Relaxed structures from a DFT study of Zn on Si's site next to interstitial Ni in Si (Fd-3m)

They can include metastable forms and reference structures, such as a clean host or a free molecule. Learned potentials proposed many of the starting structures, and made any amorphous part.

A periodic cell (NiSi215Zn, charge -1, net moment 1 μB), relaxed in HSE06:
217
Lattice="16.3327 0 0 0 0 16.3327 0 -16.3327 0" pbc="T T T"
Zn 6.159 -15.618 0.552
Si 0.67 -15.657 0.668
Si 11.561 -15.652 0.679
Si 3.416 -12.954 0.666
Si 8.87 -12.907 0.661
Si 14.292 -12.932 0.682
Si 0.683 -10.215 0.684
Si 6.126 -10.216 0.679
Si 11.585 -10.192 0.68
Si 3.402 -7.492 0.677
Si 8.846 -7.485 0.682
Si 14.292 -7.485 0.682
Si 0.668 -4.777 0.678
Si 6.121 -4.775 0.668
Si 11.562 -4.761 0.684
Si 3.396 -2.048 0.662
Si 8.823 -2.028 0.666
Si 14.285 -2.043 0.677
Si 10.202 -14.286 2.039
Si 15.655 -14.294 2.042
Si 2.056 -11.584 2.029
Si 7.491 -11.575 2.039
Si 12.931 -11.568 2.042
Si 4.766 -8.851 2.039
Si 15.652 -8.851 2.04
Si 10.209 -8.846 2.042
Si 2.035 -6.135 2.037
Si 7.483 -6.122 2.042
Si 12.926 -6.126 2.04
Si 4.756 -3.425 2.027
Si 10.193 -3.388 2.029
Si 15.642 -3.41 2.037
Si 2.02 -0.689 2.027
Si 12.926 -0.679 2.039
Si 4.732 -14.244 2.107
Si 7.533 -0.712 2.107
Ni 5.374 -0.071 2.656
Si 8.874 -15.663 3.424
Si 14.289 -15.652 3.402
Si 3.305 -15.609 3.409
Si 0.691 -12.935 3.402
Si 6.114 -12.903 3.424
Si 11.568 -12.932 3.4
Si 3.406 -10.214 3.4
Si 8.845 -10.209 3.4
Si 14.293 -10.21 3.403
Si 0.678 -7.492 3.402
Si 6.125 -7.488 3.402
Si 11.567 -7.485 3.403
Si 3.399 -4.776 3.395
Si 8.842 -4.754 3.402
Si 14.285 -4.767 3.402
Si 6.168 -2.139 3.409
Si 0.668 -2.045 3.395
Si 11.563 -2.039 3.4
Si 2.033 -3.412 4.748
Si 2.019 -14.277 4.822
Si 7.483 -14.294 4.756
Si 12.932 -14.289 4.765
Si 10.206 -11.571 4.762
Si 15.658 -11.571 4.76
Si 4.775 -11.544 4.784
Si 2.043 -8.852 4.76
Si 7.489 -8.845 4.765
Si 12.929 -8.848 4.762
Si 4.763 -6.129 4.764
Si 10.207 -6.119 4.76
Si 15.649 -6.128 4.76
Si 7.5 -3.425 4.822
Si 12.925 -3.402 4.76
Si 4.77 -0.674 4.789
Si 10.233 -0.669 4.784
Si 15.648 -0.681 4.764
Si 0.662 -15.656 6.148
Si 6.132 -15.645 6.142
Si 11.586 -15.649 6.143
Si 3.417 -12.918 6.14
Si 8.843 -12.934 6.122
Si 14.295 -12.929 6.123
Si 0.683 -10.21 6.124
Si 6.129 -10.191 6.143
Si 11.568 -10.209 6.122
Si 3.403 -7.49 6.124
Si 8.848 -7.482 6.123
Si 14.29 -7.487 6.124
Si 0.677 -4.767 6.121
Si 6.121 -4.783 6.148
Si 11.567 -4.761 6.124
Si 3.393 -2.052 6.107
Si 8.86 -2.027 6.14
Si 14.287 -2.042 6.124
Si 4.768 -14.287 7.501
Si 10.209 -14.288 7.488
Si 15.643 -14.29 7.498
Si 2.043 -11.566 7.493
Si 7.49 -11.568 7.488
Si 12.932 -11.567 7.483
Si 4.763 -8.841 7.496
Si 10.21 -8.845 7.483
Si 15.653 -8.848 7.485
Si 2.04 -6.127 7.481
Si 7.487 -6.134 7.498
Si 12.929 -6.124 7.485
Si 4.76 -3.401 7.484
Si 10.211 -3.402 7.493
Si 15.65 -3.404 7.481
Si 2.044 -0.685 7.484
Si 7.49 -0.676 7.501
Si 12.936 -0.681 7.496
Si 3.403 -15.655 8.85
Si 11.572 -12.927 8.846
Si 8.851 -10.205 8.846
Si 14.292 -10.208 8.847
Si 0.681 -7.487 8.847
Si 11.569 -7.485 8.847
Si 3.398 -4.765 8.844
Si 14.29 -4.764 8.847
Si 0.68 -2.046 8.844
Si 6.122 -2.041 8.85
Si 14.29 -15.653 8.852
Si 8.852 -15.647 8.856
Si 0.683 -12.931 8.851
Si 6.13 -12.926 8.856
Si 3.404 -10.207 8.854
Si 6.125 -7.488 8.852
Si 8.846 -4.762 8.851
Si 11.57 -2.04 8.854
Si 2.042 -14.294 10.212
Si 7.488 -14.289 10.217
Si 12.935 -14.289 10.205
Si 4.764 -11.57 10.214
Si 10.212 -11.565 10.206
Si 15.654 -11.569 10.209
Si 2.041 -8.847 10.211
Si 7.488 -8.842 10.205
Si 12.931 -8.847 10.208
Si 4.761 -6.129 10.202
Si 10.208 -6.123 10.209
Si 15.651 -6.126 10.207
Si 2.037 -3.407 10.206
Si 7.484 -3.402 10.212
Si 12.93 -3.404 10.211
Si 4.763 -0.681 10.213
Si 10.208 -0.68 10.214
Si 15.648 -0.683 10.202
Si 0.669 -15.657 11.558
Si 6.125 -15.652 11.576
Si 11.579 -15.648 11.559
Si 3.411 -12.94 11.578
Si 8.854 -12.923 11.569
Si 14.293 -12.929 11.57
Si 0.683 -10.211 11.572
Si 6.129 -10.198 11.559
Si 11.571 -10.206 11.572
Si 3.401 -7.485 11.57
Si 8.848 -7.484 11.57
Si 14.291 -7.486 11.57
Si 0.678 -4.767 11.571
Si 6.12 -4.775 11.558
Si 11.566 -4.761 11.572
Si 3.397 -2.048 11.566
Si 8.837 -2.033 11.578
Si 14.292 -2.043 11.57
Si 4.769 -14.298 12.948
Si 10.224 -14.291 12.914
Si 15.652 -14.293 12.929
Si 2.045 -11.575 12.931
Si 7.486 -11.553 12.914
Si 12.933 -11.568 12.932
Si 4.763 -8.85 12.927
Si 10.209 -8.844 12.932
Si 15.653 -8.849 12.93
Si 2.04 -6.127 12.933
Si 7.484 -6.125 12.929
Si 12.928 -6.124 12.93
Si 4.764 -3.418 12.912
Si 10.202 -3.4 12.931
Si 15.651 -3.405 12.933
Si 2.026 -0.681 12.912
Si 7.479 -0.676 12.948
Si 12.927 -0.681 12.927
Si 3.398 -15.692 14.277
Si 14.286 -15.653 14.287
Si 8.855 -15.618 14.276
Si 0.687 -12.939 14.294
Si 6.159 -12.922 14.276
Si 11.57 -12.926 14.291
Si 3.409 -10.216 14.292
Si 8.851 -10.207 14.291
Si 14.295 -10.209 14.293
Si 0.68 -7.49 14.293
Si 6.125 -7.492 14.287
Si 11.568 -7.482 14.293
Si 3.398 -4.763 14.29
Si 8.838 -4.758 14.294
Si 14.287 -4.764 14.293
Si 0.682 -2.047 14.29
Si 6.085 -2.047 14.277
Si 11.561 -2.035 14.292
Si 2.051 -14.314 15.639
Si 7.533 -14.244 15.63
Si 4.777 -11.584 15.641
Si 4.759 -6.133 15.643
Si 7.463 -3.393 15.639
Si 4.743 -0.702 15.64
Si 10.193 -0.667 15.641
Si 15.644 -0.685 15.643
Si 12.928 -14.292 15.653
Si 15.656 -11.574 15.652
Si 10.231 -11.547 15.659
Si 2.043 -8.856 15.65
Si 7.485 -8.849 15.653
Si 12.938 -8.839 15.652
Si 10.203 -6.121 15.652
Si 15.646 -6.132 15.651
Si 2.028 -3.417 15.663
Si 12.922 -3.402 15.65

A periodic cell (NiSi215Zn, net moment 2 μB), relaxed in HSE06:
217
Lattice="16.3327 0 0 0 0 16.3327 0 -16.3327 0" pbc="T T T"
Zn 6.309 -15.467 0.497
Si 0.682 -15.649 0.677
Si 11.564 -15.65 0.678
Si 3.416 -12.956 0.687
Si 8.897 -12.881 0.653
Si 14.291 -12.931 0.679
Si 0.683 -10.212 0.681
Si 6.127 -10.213 0.678
Si 11.593 -10.184 0.677
Si 3.403 -7.491 0.682
Si 8.846 -7.486 0.679
Si 14.293 -7.484 0.683
Si 0.658 -4.787 0.69
Si 6.128 -4.763 0.677
Si 11.565 -4.761 0.681
Si 3.347 -2.098 0.665
Si 8.82 -2.028 0.687
Si 14.286 -2.041 0.682
Ni 4.984 -0.459 1.821
Si 10.193 -14.292 2.029
Si 15.65 -14.294 2.042
Si 2.051 -11.577 2.034
Si 7.486 -11.584 2.029
Si 12.928 -11.571 2.04
Si 4.766 -8.853 2.04
Si 15.652 -8.852 2.041
Si 10.206 -8.849 2.04
Si 2.038 -6.135 2.044
Si 7.483 -6.127 2.042
Si 12.926 -6.125 2.041
Si 4.757 -3.419 2.048
Si 10.2 -3.393 2.034
Si 15.642 -3.406 2.044
Si 2.026 -0.688 2.048
Si 12.924 -0.679 2.04
Si 4.722 -14.334 2.084
Si 7.442 -0.722 2.084
Si 8.821 -15.659 3.389
Si 14.286 -15.654 3.402
Si 6.118 -12.956 3.389
Si 0.678 -12.928 3.397
Si 11.56 -12.937 3.396
Si 3.405 -10.215 3.401
Si 8.84 -10.217 3.396
Si 14.289 -10.211 3.402
Si 0.678 -7.493 3.407
Si 6.124 -7.491 3.402
Si 11.566 -7.488 3.402
Si 3.392 -4.774 3.414
Si 8.849 -4.766 3.397
Si 14.284 -4.766 3.407
Si 0.671 -2.053 3.414
Si 11.562 -2.04 3.401
Si 3.347 -15.637 3.458
Si 6.14 -2.098 3.458
Si 1.996 -14.278 4.81
Si 7.487 -14.29 4.761
Si 12.925 -14.291 4.761
Si 4.771 -11.577 4.754
Si 10.206 -11.571 4.759
Si 15.651 -11.569 4.763
Si 2.042 -8.855 4.764
Si 7.486 -8.852 4.761
Si 12.929 -8.848 4.761
Si 4.762 -6.135 4.767
Si 10.208 -6.126 4.763
Si 15.649 -6.128 4.764
Si 2.033 -3.411 4.772
Si 7.499 -3.449 4.81
Si 12.922 -3.403 4.763
Si 4.757 -0.688 4.779
Si 10.2 -0.674 4.754
Si 15.642 -0.683 4.767
Si 0.658 -15.662 6.148
Si 11.565 -15.653 6.122
Si 6.128 -15.649 6.123
Si 3.408 -12.928 6.127
Si 8.847 -12.93 6.123
Si 14.29 -12.932 6.122
Si 0.68 -10.212 6.125
Si 6.124 -10.212 6.122
Si 11.568 -10.209 6.12
Si 3.399 -7.493 6.127
Si 8.845 -7.488 6.122
Si 14.289 -7.488 6.125
Si 0.674 -4.771 6.132
Si 6.115 -4.787 6.148
Si 11.566 -4.764 6.125
Si 3.392 -2.053 6.134
Si 8.849 -2.036 6.127
Si 14.284 -2.046 6.127
Si 4.763 -14.294 7.488
Si 10.208 -14.291 7.484
Si 15.644 -14.289 7.494
Si 2.042 -11.569 7.487
Si 7.486 -11.569 7.484
Si 12.932 -11.567 7.48
Si 4.764 -8.851 7.486
Si 10.21 -8.846 7.48
Si 15.653 -8.848 7.485
Si 2.041 -6.128 7.489
Si 7.489 -6.133 7.494
Si 12.929 -6.125 7.485
Si 4.762 -3.406 7.495
Si 10.208 -3.402 7.487
Si 15.649 -3.403 7.489
Si 2.038 -0.683 7.495
Si 7.483 -0.682 7.488
Si 12.926 -0.68 7.486
Si 8.846 -15.651 8.847
Si 14.293 -15.655 8.845
Si 0.684 -12.932 8.848
Si 6.126 -12.931 8.847
Si 11.573 -12.928 8.84
Si 3.404 -10.211 8.849
Si 8.849 -10.204 8.84
Si 14.292 -10.208 8.846
Si 0.68 -7.488 8.849
Si 6.122 -7.484 8.845
Si 11.569 -7.485 8.846
Si 8.845 -4.761 8.849
Si 14.289 -4.764 8.849
Si 11.566 -2.041 8.849
Si 3.403 -15.654 8.852
Si 3.399 -4.766 8.854
Si 0.678 -2.046 8.854
Si 6.124 -2.041 8.852
Si 2.044 -14.291 10.213
Si 7.488 -14.289 10.209
Si 12.944 -14.287 10.194
Si 4.765 -11.571 10.21
Si 10.214 -11.564 10.198
Si 15.658 -11.567 10.206
Si 2.044 -8.848 10.209
Si 7.49 -8.833 10.194
Si 12.932 -8.845 10.206
Si 4.764 -6.125 10.212
Si 10.21 -6.12 10.206
Si 15.653 -6.125 10.209
Si 2.042 -3.403 10.216
Si 7.486 -3.4 10.213
Si 12.929 -3.4 10.209
Si 4.766 -0.679 10.214
Si 10.206 -0.679 10.21
Si 15.652 -0.68 10.212
Si 11.594 -15.649 11.544
Si 6.128 -10.184 11.544
Si 0.683 -15.653 11.573
Si 6.127 -15.65 11.574
Si 3.409 -12.937 11.578
Si 8.856 -12.922 11.558
Si 14.298 -12.928 11.565
Si 0.686 -10.209 11.57
Si 11.572 -10.205 11.566
Si 3.404 -7.488 11.572
Si 8.849 -7.479 11.565
Si 14.292 -7.485 11.569
Si 0.68 -4.764 11.572
Si 6.124 -4.761 11.573
Si 11.568 -4.759 11.57
Si 3.405 -2.04 11.576
Si 8.84 -2.035 11.578
Si 14.289 -2.041 11.572
Si 4.776 -14.292 12.945
Si 10.249 -14.283 12.889
Si 15.654 -14.291 12.93
Si 2.046 -11.571 12.932
Si 12.94 -11.564 12.924
Si 7.494 -11.529 12.889
Si 4.765 -8.849 12.932
Si 10.213 -8.837 12.924
Si 15.657 -8.846 12.928
Si 2.042 -6.126 12.93
Si 7.486 -6.123 12.93
Si 12.932 -6.12 12.928
Si 4.771 -3.393 12.938
Si 10.206 -3.398 12.932
Si 15.651 -3.402 12.93
Si 2.051 -0.674 12.938
Si 7.486 -0.668 12.946
Si 12.928 -0.679 12.932
Si 8.897 -15.625 14.241
Si 6.152 -12.881 14.241
Si 3.416 -15.659 14.317
Si 14.291 -15.651 14.292
Si 0.682 -12.93 14.291
Si 11.58 -12.922 14.282
Si 3.409 -10.217 14.298
Si 8.856 -10.197 14.282
Si 14.298 -10.204 14.289
Si 0.683 -7.488 14.293
Si 6.126 -7.486 14.292
Si 11.573 -7.479 14.289
Si 3.408 -4.766 14.289
Si 8.847 -4.762 14.291
Si 14.289 -4.761 14.293
Si 0.678 -2.036 14.289
Si 6.118 -2.028 14.318
Si 11.56 -2.035 14.298
Si 7.618 -14.159 15.52
Si 12.929 -14.289 15.65
Si 10.249 -11.529 15.644
Si 7.488 -8.848 15.65
Si 12.944 -8.833 15.648
Si 15.644 -6.134 15.649
Si 1.995 -3.449 15.639
Si 2.044 -14.29 15.651
Si 4.776 -11.584 15.652
Si 15.654 -11.569 15.652
Si 2.044 -8.852 15.652
Si 4.763 -6.127 15.655
Si 10.208 -6.123 15.652
Si 7.487 -3.4 15.651
Si 12.925 -3.4 15.652
Si 4.722 -0.722 15.697
Si 10.193 -0.668 15.652
Si 15.65 -0.682 15.655

A periodic cell (NiSi215Zn, charge -1, net moment 1 μB), relaxed in HSE06:
217
Lattice="16.3327 0 0 0 0 16.3327 0 -16.3327 0" pbc="T T T"
Zn 6.27 -15.508 0.583
Si 3.361 -2.085 0.648
Si 11.562 -15.652 0.677
Si 0.683 -15.648 0.674
Si 3.399 -12.932 0.699
Si 8.876 -12.901 0.654
Si 14.291 -12.931 0.679
Si 0.674 -10.201 0.682
Si 6.126 -10.215 0.677
Si 11.586 -10.192 0.677
Si 3.404 -7.49 0.679
Si 8.846 -7.486 0.679
Si 14.291 -7.487 0.681
Si 0.658 -4.787 0.686
Si 6.129 -4.763 0.674
Si 11.577 -4.771 0.682
Si 8.846 -2.046 0.7
Si 14.288 -2.041 0.679
Ni 4.927 -0.517 1.944
Si 4.744 -14.294 2.04
Si 10.191 -14.296 2.034
Si 15.653 -14.293 2.041
Si 2.037 -11.56 2.032
Si 7.482 -11.587 2.034
Si 12.928 -11.572 2.04
Si 4.766 -8.852 2.039
Si 10.206 -8.85 2.04
Si 15.648 -8.846 2.041
Si 2.04 -6.133 2.041
Si 7.485 -6.125 2.041
Si 12.932 -6.13 2.041
Si 4.766 -3.409 2.041
Si 10.218 -3.408 2.032
Si 15.645 -3.405 2.041
Si 2.036 -0.679 2.041
Si 7.484 -0.701 2.04
Si 12.926 -0.679 2.039
Si 8.837 -15.679 3.393
Si 14.289 -15.653 3.401
Si 3.353 -15.594 3.417
Si 0.68 -12.925 3.399
Si 6.098 -12.941 3.393
Si 11.56 -12.939 3.394
Si 3.403 -10.211 3.402
Si 8.839 -10.217 3.394
Si 14.289 -10.211 3.401
Si 0.68 -7.491 3.405
Si 6.125 -7.489 3.401
Si 11.567 -7.489 3.401
Si 3.401 -4.769 3.401
Si 8.853 -4.765 3.399
Si 14.287 -4.766 3.405
Si 6.184 -2.092 3.417
Si 0.676 -2.044 3.401
Si 11.567 -2.042 3.402
Si 7.487 -14.291 4.74
Si 4.767 -0.678 4.728
Si 2.006 -14.279 4.804
Si 12.927 -14.291 4.762
Si 4.774 -11.564 4.764
Si 10.205 -11.572 4.757
Si 15.651 -11.569 4.762
Si 2.043 -8.85 4.764
Si 7.487 -8.85 4.762
Si 12.929 -8.849 4.761
Si 4.763 -6.13 4.764
Si 10.209 -6.127 4.762
Si 15.652 -6.126 4.763
Si 2.036 -3.409 4.758
Si 7.499 -3.439 4.804
Si 12.927 -3.402 4.764
Si 10.214 -0.671 4.764
Si 15.648 -0.682 4.764
Si 0.662 -15.656 6.143
Si 6.127 -15.65 6.1
Si 11.575 -15.655 6.13
Si 3.407 -12.923 6.127
Si 8.842 -12.936 6.115
Si 14.29 -12.931 6.122
Si 0.681 -10.21 6.125
Si 6.123 -10.203 6.13
Si 11.567 -10.211 6.119
Si 3.402 -7.489 6.127
Si 8.847 -7.487 6.122
Si 14.29 -7.488 6.123
Si 0.679 -4.766 6.125
Si 6.122 -4.783 6.143
Si 11.567 -4.764 6.125
Si 3.404 -2.041 6.1
Si 8.855 -2.038 6.127
Si 14.289 -2.043 6.127
Si 4.766 -14.297 7.477
Si 10.206 -14.291 7.481
Si 15.645 -14.29 7.494
Si 2.043 -11.568 7.489
Si 7.487 -11.571 7.481
Si 12.93 -11.568 7.481
Si 4.765 -8.845 7.492
Si 10.209 -8.848 7.481
Si 15.653 -8.847 7.484
Si 2.043 -6.124 7.487
Si 7.488 -6.133 7.494
Si 12.93 -6.125 7.484
Si 4.762 -3.397 7.48
Si 10.21 -3.402 7.489
Si 15.654 -3.402 7.487
Si 2.048 -0.683 7.48
Si 7.48 -0.679 7.477
Si 12.933 -0.68 7.492
Si 3.407 -15.654 8.845
Si 8.843 -15.651 8.843
Si 14.295 -15.654 8.849
Si 0.684 -12.932 8.849
Si 6.126 -12.935 8.843
Si 11.57 -12.93 8.841
Si 8.848 -10.208 8.841
Si 14.292 -10.209 8.845
Si 0.682 -7.486 8.847
Si 6.124 -7.483 8.849
Si 11.569 -7.486 8.845
Si 3.402 -4.758 8.846
Si 8.846 -4.761 8.849
Si 14.291 -4.763 8.847
Si 0.687 -2.043 8.846
Si 6.124 -2.038 8.845
Si 3.404 -10.21 8.851
Si 11.568 -2.041 8.851
Si 2.046 -14.293 10.21
Si 7.486 -14.292 10.211
Si 12.94 -14.289 10.197
Si 4.765 -11.575 10.209
Si 10.21 -11.567 10.202
Si 15.656 -11.568 10.207
Si 2.044 -8.847 10.209
Si 7.489 -8.838 10.197
Si 12.931 -8.846 10.206
Si 4.765 -6.12 10.207
Si 10.21 -6.122 10.207
Si 15.654 -6.124 10.208
Si 2.046 -3.399 10.213
Si 7.485 -3.399 10.21
Si 12.931 -3.401 10.209
Si 4.767 -0.678 10.212
Si 10.203 -0.68 10.209
Si 15.658 -0.68 10.207
Si 11.586 -15.65 11.548
Si 6.128 -10.192 11.548
Si 0.685 -15.655 11.57
Si 6.126 -15.651 11.579
Si 3.411 -12.941 11.579
Si 8.852 -12.926 11.564
Si 14.295 -12.93 11.566
Si 0.685 -10.21 11.57
Si 11.57 -10.207 11.567
Si 3.404 -7.484 11.568
Si 8.848 -7.483 11.566
Si 14.292 -7.485 11.569
Si 0.682 -4.763 11.569
Si 6.122 -4.76 11.57
Si 11.568 -4.76 11.57
Si 3.406 -2.039 11.577
Si 8.836 -2.034 11.579
Si 14.294 -2.041 11.568
Si 10.236 -14.291 12.901
Si 15.655 -14.291 12.929
Si 2.046 -11.572 12.93
Si 12.935 -11.567 12.927
Si 7.486 -11.541 12.901
Si 4.765 -8.848 12.927
Si 10.211 -8.842 12.927
Si 15.656 -8.847 12.928
Si 2.044 -6.124 12.929
Si 7.487 -6.123 12.929
Si 12.931 -6.122 12.928
Si 4.775 -3.394 12.939
Si 10.206 -3.399 12.931
Si 15.654 -3.401 12.929
Si 2.051 -0.67 12.939
Si 12.929 -0.68 12.927
Si 4.771 -14.296 12.953
Si 7.481 -0.674 12.953
Si 3.417 -15.673 14.324
Si 14.291 -15.651 14.289
Si 8.879 -15.625 14.262
Si 0.685 -12.933 14.293
Si 6.153 -12.899 14.261
Si 11.574 -12.926 14.286
Si 3.41 -10.215 14.294
Si 8.852 -10.204 14.285
Si 14.295 -10.207 14.289
Si 0.683 -7.487 14.29
Si 6.126 -7.487 14.288
Si 11.571 -7.483 14.289
Si 3.406 -4.764 14.289
Si 8.845 -4.76 14.293
Si 14.291 -4.762 14.29
Si 0.681 -2.039 14.289
Si 6.105 -2.028 14.324
Si 11.563 -2.035 14.294
Si 7.569 -14.208 15.567
Si 2.043 -8.85 15.649
Si 12.939 -8.839 15.649
Si 15.642 -6.135 15.649
Si 2.001 -3.444 15.648
Si 12.927 -3.402 15.649
Si 2.051 -14.287 15.655
Si 12.928 -14.292 15.65
Si 4.768 -11.585 15.652
Si 15.654 -11.569 15.651
Si 10.235 -11.543 15.651
Si 7.486 -8.85 15.65
Si 4.765 -6.126 15.651
Si 10.208 -6.124 15.651
Si 7.49 -3.395 15.655
Si 4.749 -0.696 15.708
Si 10.193 -0.677 15.652
Si 15.651 -0.68 15.651
